Relaxed structures from a DFT study of Rh(cyclo[C(CH2)CHCHCHCH])(chd) adsorbed on Rh(111)

They can include metastable forms and reference structures, such as a clean host or a free molecule. Learned potentials proposed many of the starting structures, and made any amorphous part.

A slab (C12H14Rh101), relaxed in rev-vdW-DF2 with the first 50 atoms held:
127
Lattice="13.4753 0 0 -6.7377 11.67 0 0 0 25" pbc="T T F"
Rh 0 1.556 6
Rh 2.695 1.556 6
Rh 5.39 1.556 6
Rh 8.085 1.556 6
Rh 10.78 1.556 6
Rh -1.347 3.89 6
Rh 1.348 3.89 6
Rh 4.043 3.89 6
Rh 6.738 3.89 6
Rh 9.433 3.89 6
Rh -2.695 6.224 6
Rh 0 6.224 6
Rh 2.695 6.224 6
Rh 5.39 6.224 6
Rh 8.085 6.224 6
Rh -4.043 8.558 6
Rh -1.347 8.558 6
Rh 1.348 8.558 6
Rh 4.043 8.558 6
Rh 6.738 8.558 6
Rh -5.39 10.892 6
Rh -2.695 10.892 6
Rh 0 10.892 6
Rh 2.695 10.892 6
Rh 5.39 10.892 6
Rh 1.348 0.778 8.2
Rh 4.043 0.778 8.2
Rh 6.738 0.778 8.2
Rh 9.433 0.778 8.2
Rh 12.128 0.778 8.2
Rh 0 3.112 8.2
Rh 2.695 3.112 8.2
Rh 5.39 3.112 8.2
Rh 8.085 3.112 8.2
Rh 10.78 3.112 8.2
Rh -1.347 5.446 8.2
Rh 1.348 5.446 8.2
Rh 4.043 5.446 8.2
Rh 6.738 5.446 8.2
Rh 9.433 5.446 8.2
Rh -2.695 7.78 8.2
Rh 0 7.78 8.2
Rh 2.695 7.78 8.2
Rh 5.39 7.78 8.2
Rh 8.085 7.78 8.2
Rh -4.043 10.114 8.2
Rh -1.347 10.114 8.2
Rh 1.348 10.114 8.2
Rh 4.043 10.114 8.2
Rh 6.738 10.114 8.2
Rh 2.697 4.663 10.347
Rh -1.341 2.329 10.361
Rh 1.358 2.321 10.367
Rh 4.034 2.325 10.374
Rh 6.731 2.336 10.36
Rh 9.434 2.335 10.356
Rh -2.699 4.675 10.357
Rh 0.003 4.663 10.357
Rh 5.388 4.679 10.378
Rh 8.081 4.676 10.353
Rh -4.052 7.02 10.389
Rh -1.352 7.002 10.358
Rh 1.359 6.999 10.36
Rh 4.063 6.991 10.383
Rh 6.719 6.996 10.388
Rh -5.38 9.342 10.403
Rh -2.708 9.333 10.369
Rh -0.004 9.335 10.356
Rh 2.704 9.331 10.358
Rh 5.401 9.334 10.355
Rh -6.718 11.661 10.381
Rh -4.048 11.662 10.388
Rh -1.36 11.663 10.364
Rh 1.345 11.667 10.354
Rh 4.051 11.668 10.358
Rh 8.095 1.549 12.528
Rh -0.022 1.572 12.519
Rh 5.417 1.556 12.516
Rh 10.777 1.56 12.528
Rh -1.347 3.89 12.529
Rh 1.338 3.895 12.52
Rh 4.038 3.869 12.502
Rh 6.76 3.873 12.522
Rh 9.441 3.879 12.524
Rh -2.675 6.217 12.535
Rh 0.009 6.218 12.525
Rh 2.685 6.227 12.511
Rh 8.137 6.174 12.534
Rh -1.322 8.538 12.518
Rh 1.351 8.56 12.522
Rh 4.048 8.576 12.524
Rh 6.686 8.582 12.508
Rh -2.67 10.87 12.548
Rh 0.023 10.892 12.52
Rh 2.695 10.894 12.527
Rh 5.376 10.902 12.521
Rh 2.691 1.579 12.629
Rh -5.415 10.899 12.723
Rh -4.017 8.543 12.77
Rh 5.383 6.171 12.91
Rh 7.584 7.765 14.585
C -3.02 10.667 14.592
C 2.626 1.325 14.725
H 3.745 4.91 14.739
H 4.649 8.698 14.722
C -4.197 11.552 14.686
C 4.374 5.811 14.824
C -3.509 9.279 14.785
C -5.371 10.734 14.899
H 6.149 4.549 14.961
C 5.767 5.575 15.026
H 3.581 1.719 15.098
H 1.751 1.843 15.136
H 2.76 7.229 15.148
H -2.075 10.982 15.055
H -2.819 8.553 15.228
C -4.897 9.377 15.335
H -6.288 11.162 15.312
C 3.729 6.945 15.592
C 4.634 8.173 15.714
C 6.526 6.493 15.87
C 6.032 7.794 16.146
H 4.2 8.903 16.415
H -4.979 9.213 16.429
H 7.331 6.056 16.476
H 3.51 6.548 16.606
H 6.446 8.329 17.005

A slab (C12H14Rh101), relaxed in rev-vdW-DF2 with the first 50 atoms held:
127
Lattice="13.4753 0 0 -6.7377 11.67 0 0 0 25" pbc="T T F"
Rh 0 1.556 6
Rh 2.695 1.556 6
Rh 5.39 1.556 6
Rh 8.085 1.556 6
Rh 10.78 1.556 6
Rh -1.347 3.89 6
Rh 1.348 3.89 6
Rh 4.043 3.89 6
Rh 6.738 3.89 6
Rh 9.433 3.89 6
Rh -2.695 6.224 6
Rh 0 6.224 6
Rh 2.695 6.224 6
Rh 5.39 6.224 6
Rh 8.085 6.224 6
Rh -4.043 8.558 6
Rh -1.347 8.558 6
Rh 1.348 8.558 6
Rh 4.043 8.558 6
Rh 6.738 8.558 6
Rh -5.39 10.892 6
Rh -2.695 10.892 6
Rh 0 10.892 6
Rh 2.695 10.892 6
Rh 5.39 10.892 6
Rh 1.348 0.778 8.2
Rh 4.043 0.778 8.2
Rh 6.738 0.778 8.2
Rh 9.433 0.778 8.2
Rh 12.128 0.778 8.2
Rh 0 3.112 8.2
Rh 2.695 3.112 8.2
Rh 5.39 3.112 8.2
Rh 8.085 3.112 8.2
Rh 10.78 3.112 8.2
Rh -1.347 5.446 8.2
Rh 1.348 5.446 8.2
Rh 4.043 5.446 8.2
Rh 6.738 5.446 8.2
Rh 9.433 5.446 8.2
Rh -2.695 7.78 8.2
Rh 0 7.78 8.2
Rh 2.695 7.78 8.2
Rh 5.39 7.78 8.2
Rh 8.085 7.78 8.2
Rh -4.043 10.114 8.2
Rh -1.347 10.114 8.2
Rh 1.348 10.114 8.2
Rh 4.043 10.114 8.2
Rh 6.738 10.114 8.2
Rh 0.001 0.002 10.35
Rh 8.09 0.002 10.347
Rh 4.038 7.007 10.349
Rh 10.783 0.026 10.385
Rh 1.342 2.339 10.354
Rh 4.043 2.333 10.356
Rh 6.744 2.333 10.351
Rh 9.445 2.344 10.393
Rh 12.119 2.344 10.378
Rh -0.009 4.684 10.386
Rh 2.687 4.678 10.355
Rh 5.388 4.67 10.352
Rh 8.094 4.662 10.369
Rh 10.782 4.658 10.374
Rh -4.023 6.982 10.386
Rh -1.353 6.997 10.364
Rh 1.333 7.022 10.406
Rh 6.748 6.997 10.363
Rh -5.377 9.326 10.363
Rh -2.69 9.322 10.372
Rh 0.019 9.323 10.373
Rh 2.683 9.335 10.375
Rh 5.385 9.34 10.363
Rh -4.04 11.667 10.359
Rh -1.342 11.659 10.36
Rh 0.038 1.537 12.512
Rh 8.049 1.525 12.517
Rh 2.704 1.553 12.528
Rh 5.381 1.552 12.526
Rh 1.366 3.885 12.524
Rh 4.036 3.885 12.527
Rh 6.687 3.88 12.513
Rh 2.711 6.21 12.517
Rh 5.385 6.219 12.524
Rh 8.046 6.243 12.524
Rh -4.037 8.56 12.544
Rh -1.339 8.609 12.528
Rh 4.066 8.559 12.518
Rh 6.738 8.557 12.529
Rh -5.383 10.885 12.528
Rh -2.7 10.895 12.526
Rh -0.001 10.898 12.522
Rh 2.697 10.911 12.503
Rh 5.412 10.88 12.521
Rh -1.311 3.873 12.559
Rh 9.332 3.875 12.638
Rh 0.02 6.233 12.568
Rh 10.813 1.519 12.696
Rh -2.701 6.196 12.661
Rh 1.395 8.564 12.857
C -1.755 3.974 14.602
Rh -1.331 7.194 14.607
C 10.761 2.855 14.688
C 9.414 3.426 14.717
C 9.515 4.853 14.668
C -2.533 5.258 14.653
C 11.055 1.469 14.83
C 2.3 8.573 14.847
H 3.167 9.25 14.788
C 1.021 9.195 14.926
H 0.96 10.29 14.86
H 8.721 5.529 14.99
H 1.187 5.802 15.012
H 12.076 1.185 15.101
H 8.545 2.872 15.079
H -0.806 3.901 15.144
H 3.379 6.727 15.204
H 10.275 0.827 15.251
H -2.294 5.917 15.584
C 2.568 7.324 15.657
C -0.064 8.553 15.673
C 1.341 6.438 15.907
H -0.786 9.239 16.133
C 0.089 7.242 16.201
H 2.962 7.683 16.63
H 1.549 5.745 16.738
H -0.446 6.999 17.125

A slab (C12H14Rh101), relaxed in rev-vdW-DF2 with the first 50 atoms held:
127
Lattice="13.4753 0 0 -6.7377 11.67 0 0 0 25" pbc="T T F"
Rh 0 1.556 6
Rh 2.695 1.556 6
Rh 5.39 1.556 6
Rh 8.085 1.556 6
Rh 10.78 1.556 6
Rh -1.347 3.89 6
Rh 1.348 3.89 6
Rh 4.043 3.89 6
Rh 6.738 3.89 6
Rh 9.433 3.89 6
Rh -2.695 6.224 6
Rh 0 6.224 6
Rh 2.695 6.224 6
Rh 5.39 6.224 6
Rh 8.085 6.224 6
Rh -4.043 8.558 6
Rh -1.347 8.558 6
Rh 1.348 8.558 6
Rh 4.043 8.558 6
Rh 6.738 8.558 6
Rh -5.39 10.892 6
Rh -2.695 10.892 6
Rh 0 10.892 6
Rh 2.695 10.892 6
Rh 5.39 10.892 6
Rh 1.348 0.778 8.2
Rh 4.043 0.778 8.2
Rh 6.738 0.778 8.2
Rh 9.433 0.778 8.2
Rh 12.128 0.778 8.2
Rh 0 3.112 8.2
Rh 2.695 3.112 8.2
Rh 5.39 3.112 8.2
Rh 8.085 3.112 8.2
Rh 10.78 3.112 8.2
Rh -1.347 5.446 8.2
Rh 1.348 5.446 8.2
Rh 4.043 5.446 8.2
Rh 6.738 5.446 8.2
Rh 9.433 5.446 8.2
Rh -2.695 7.78 8.2
Rh 0 7.78 8.2
Rh 2.695 7.78 8.2
Rh 5.39 7.78 8.2
Rh 8.085 7.78 8.2
Rh -4.043 10.114 8.2
Rh -1.347 10.114 8.2
Rh 1.348 10.114 8.2
Rh 4.043 10.114 8.2
Rh 6.738 10.114 8.2
Rh 1.349 2.328 10.357
Rh 4.045 2.328 10.353
Rh 6.74 2.321 10.364
Rh 9.433 2.326 10.359
Rh 12.127 2.328 10.355
Rh -2.691 4.673 10.356
Rh 0.002 4.677 10.361
Rh 2.699 4.674 10.357
Rh 5.391 4.674 10.359
Rh 8.084 4.669 10.357
Rh -4.043 7.006 10.356
Rh -1.349 7.019 10.378
Rh 1.347 7.02 10.372
Rh 4.043 7.018 10.373
Rh 6.735 7.02 10.38
Rh -2.692 9.337 10.379
Rh -0.005 9.336 10.362
Rh 2.698 9.343 10.401
Rh 5.387 9.337 10.367
Rh 8.07 9.333 10.37
Rh -4.038 11.656 10.373
Rh -1.358 11.662 10.361
Rh 1.357 11.658 10.38
Rh 4.038 11.659 10.386
Rh 6.728 11.663 10.369
Rh 0.018 1.584 12.524
Rh 2.705 1.565 12.528
Rh 5.387 1.554 12.526
Rh 8.102 1.572 12.538
Rh 10.789 1.59 12.526
Rh -1.339 3.894 12.529
Rh 1.355 3.885 12.532
Rh 4.045 3.881 12.53
Rh 6.738 3.873 12.528
Rh 9.437 3.892 12.53
Rh -2.696 6.207 12.523
Rh 0.003 6.216 12.529
Rh 2.684 6.203 12.526
Rh 5.395 6.173 12.516
Rh 8.095 6.2 12.524
Rh -4.057 8.521 12.499
Rh -5.36 10.913 12.501
Rh -0.026 10.912 12.496
Rh 1.337 8.517 12.576
Rh 4.045 8.513 12.579
Rh 5.436 10.922 12.573
Rh 6.749 8.545 12.713
Rh -1.344 8.57 12.686
Rh -2.685 10.879 12.679
Rh 2.715 10.915 12.72
Rh 1.045 10.247 14.589
C 5.891 8.225 14.727
C 4.457 8.568 14.656
C 6.65 9.442 14.723
H -3.811 9.737 14.685
C 4.363 10.025 14.672
C -2.778 10.132 14.682
C 5.708 10.579 14.652
C -1.815 9.011 14.761
H -2.269 8.012 14.881
C 3.146 10.799 14.887
H 6.246 7.279 15.137
H 3.692 7.949 15.135
H 5.936 11.544 15.112
H 10.075 0.169 15.187
H 5.924 0.576 15.175
H 7.645 9.543 15.158
H 3.505 0.443 15.46
C -0.617 9.183 15.582
H 2.541 10.293 15.743
C -2.636 11.228 15.733
H -0.16 8.26 15.952
C -1.187 11.63 16.021
C -0.307 10.412 16.221
H -3.076 10.825 16.67
H 5.599 0.606 16.911
H 0.28 10.369 17.145

A slab (C12H14Rh101), relaxed in rev-vdW-DF2 with the first 50 atoms held:
127
Lattice="13.4753 0 0 -6.7377 11.67 0 0 0 25" pbc="T T F"
Rh 0 1.556 6
Rh 2.695 1.556 6
Rh 5.39 1.556 6
Rh 8.085 1.556 6
Rh 10.78 1.556 6
Rh -1.347 3.89 6
Rh 1.348 3.89 6
Rh 4.043 3.89 6
Rh 6.738 3.89 6
Rh 9.433 3.89 6
Rh -2.695 6.224 6
Rh 0 6.224 6
Rh 2.695 6.224 6
Rh 5.39 6.224 6
Rh 8.085 6.224 6
Rh -4.043 8.558 6
Rh -1.347 8.558 6
Rh 1.348 8.558 6
Rh 4.043 8.558 6
Rh 6.738 8.558 6
Rh -5.39 10.892 6
Rh -2.695 10.892 6
Rh 0 10.892 6
Rh 2.695 10.892 6
Rh 5.39 10.892 6
Rh 1.348 0.778 8.2
Rh 4.043 0.778 8.2
Rh 6.738 0.778 8.2
Rh 9.433 0.778 8.2
Rh 12.128 0.778 8.2
Rh 0 3.112 8.2
Rh 2.695 3.112 8.2
Rh 5.39 3.112 8.2
Rh 8.085 3.112 8.2
Rh 10.78 3.112 8.2
Rh -1.347 5.446 8.2
Rh 1.348 5.446 8.2
Rh 4.043 5.446 8.2
Rh 6.738 5.446 8.2
Rh 9.433 5.446 8.2
Rh -2.695 7.78 8.2
Rh 0 7.78 8.2
Rh 2.695 7.78 8.2
Rh 5.39 7.78 8.2
Rh 8.085 7.78 8.2
Rh -4.043 10.114 8.2
Rh -1.347 10.114 8.2
Rh 1.348 10.114 8.2
Rh 4.043 10.114 8.2
Rh 6.738 10.114 8.2
Rh 5.389 4.67 10.348
Rh 2.696 9.332 10.347
Rh 5.386 -0.001 10.357
Rh 8.086 0 10.351
Rh -1.331 2.322 10.382
Rh 1.337 2.331 10.379
Rh 4.028 2.331 10.359
Rh 6.737 2.334 10.353
Rh 9.443 2.329 10.364
Rh -2.69 4.664 10.358
Rh 0.005 4.665 10.351
Rh 2.694 4.685 10.384
Rh 8.087 4.669 10.355
Rh -4.044 7.006 10.356
Rh -1.341 7.001 10.359
Rh 1.366 6.995 10.392
Rh 4.03 6.999 10.374
Rh 6.731 7.013 10.363
Rh -2.698 9.338 10.353
Rh 0.005 9.333 10.359
Rh -5.393 9.354 10.38
Rh 5.391 9.35 10.379
Rh -4.057 11.669 10.371
Rh 4.054 11.662 10.383
Rh 6.732 11.666 10.393
Rh 2.728 1.573 12.512
Rh 5.393 1.562 12.526
Rh 8.079 1.561 12.523
Rh 10.758 1.586 12.526
Rh -1.351 3.912 12.527
Rh 1.343 3.906 12.522
Rh 4.059 3.879 12.514
Rh 6.745 3.887 12.526
Rh 9.429 3.898 12.527
Rh -2.696 6.225 12.529
Rh -0.013 6.228 12.521
Rh 5.403 6.206 12.514
Rh 8.091 6.212 12.528
Rh -4.021 8.544 12.524
Rh 4.077 8.51 12.492
Rh 6.762 8.524 12.522
Rh -1.348 8.563 12.52
Rh 1.339 8.58 12.546
Rh -2.675 10.882 12.518
Rh -0.001 10.902 12.525
Rh 2.662 10.934 12.528
Rh -0.016 1.572 12.697
Rh -5.377 10.873 12.682
Rh 5.34 10.861 12.728
Rh 2.696 6.241 12.844
Rh 3.528 9.673 14.593
C 1.564 0.059 14.687
C 12.868 0.983 14.716
C 0.791 1.318 14.697
H 0.878 8.449 14.676
C -6.105 10.634 14.708
C 5.987 11.174 14.781
C 2.169 5.826 14.897
H 4.342 5.798 14.911
C 3.456 6.445 14.912
H 2.154 4.729 14.966
H 2.59 0.002 15.057
H 12.091 1.639 15.115
H 1.205 2.249 15.088
H 0.05 6.243 15.121
H 7.607 9.645 15.108
C 1.016 6.505 15.598
C 3.643 7.726 15.617
C 1.147 8.03 15.686
C 5 10.543 15.681
H 4.607 7.813 16.127
C 2.534 8.477 16.077
H 4.387 11.286 16.231
H 0.39 8.451 16.364
H 5.45 9.814 16.374
H 0.973 6.08 16.622
H 2.636 9.066 16.996
